Relaxed crystal structures

MgB2C2 (Ibam), relaxed in r2SCAN:
{"group": "Ibam", "cell": {"a": 5.009, "b": 5.483, "c": 6.635}, "sites": [["Mg", "4a", 0, 0, 0.25], ["B", "8j", 0.1223, 0.6485, 0], ["C", "8j", 0.3098, 0.8653, 0]]}
